Relaxed structures: P63mc CdS(10-10) on R3m InSe(0001)

1 cell of CdS(10-10) on 2 of InSe(0001), with [1-210] along [1-210]; the film is strained by +3.0% and −3.1% in the plane and +0.4% along its normal. The learned potential PET-MAD placed the film on the substrate, for up to three pairs of terminations. DFT then relaxed up to 6 Å on each side of the interface, with the rest of the substrate held and the rest of the film rigid, and the same atoms of each slab alone.

The interface (12 Cd, 12 In, 12 S and 12 Se atoms), relaxed in r2SCAN+rVV10:
48
Lattice="4.022 0 0 0 6.9663 0 0 0 57.6" pbc="T T F"
Se 0.005 0.006 6.659
Se 2.016 3.489 6.659
In 0.005 2.328 7.932
In 2.016 5.812 7.932
In 0 2.322 10.727
In 2.011 5.805 10.727
Se 0 0 11.998
Se 2.011 3.483 11.998
Se 0 2.322 15.102
Se 2.011 5.805 15.102
In 2.011 1.161 16.372
In 0 4.644 16.372
In 2.011 1.161 19.16
In 0 4.644 19.16
Se 0 2.322 20.43
Se 2.011 5.805 20.43
Se 2.011 1.161 23.534
Se 0 4.644 23.534
In 0 0.002 24.813
In 2.01 3.481 24.793
In 2.007 3.521 27.563
In 0.001 6.948 27.628
Se 4.018 4.618 28.848
Se 2.01 1.204 28.876
S 2.002 5.446 31.493
Cd 2.001 0.874 31.907
S 4.011 2.102 32.748
Cd 4.014 4.709 32.758
S 4.012 5.628 35.142
Cd 4.014 1.214 35.151
S 2.002 2.151 36.376
Cd 2.001 4.719 36.358
Cd 2.002 1.238 38.742
S 2.002 5.633 38.725
S 4.013 2.151 39.985
Cd 4.012 4.719 39.967
S 4.013 5.633 42.335
Cd 4.013 1.238 42.352
S 2.002 2.151 43.595
Cd 2.001 4.719 43.577
S 2.002 5.633 45.945
Cd 2.002 1.238 45.962
Cd 4.012 4.654 47.111
S 4.013 2.107 47.236
S 4.012 5.536 49.517
Cd 4.016 1.176 49.663
Cd 2.001 4.2 50.167
S 2.005 1.925 50.941

The strained slab of P63mc CdS(10-10) alone (12 Cd and 12 S atoms), relaxed in r2SCAN+rVV10:
24
Lattice="4.022 0 0 0 6.9663 0 0 0 33.6" pbc="T T F"
S 1.999 5.423 7.02
Cd 2.005 0.731 7.794
Cd 4.011 4.665 8.293
S 4.014 2.062 8.445
S 4.013 5.59 10.729
Cd 4.014 1.17 10.846
S 2.002 2.151 12.014
Cd 2.001 4.719 11.996
Cd 2.002 1.238 14.381
S 2.002 5.633 14.364
S 4.013 2.151 15.624
Cd 4.012 4.719 15.606
Cd 4.013 1.238 17.991
S 4.013 5.633 17.973
S 2.002 2.151 19.233
Cd 2.001 4.719 19.215
Cd 2.002 1.238 21.6
S 2.002 5.633 21.583
Cd 4.012 4.654 22.749
S 4.013 2.107 22.874
S 4.012 5.536 25.156
Cd 4.016 1.176 25.302
Cd 2.001 4.2 25.805
S 2.005 1.925 26.58
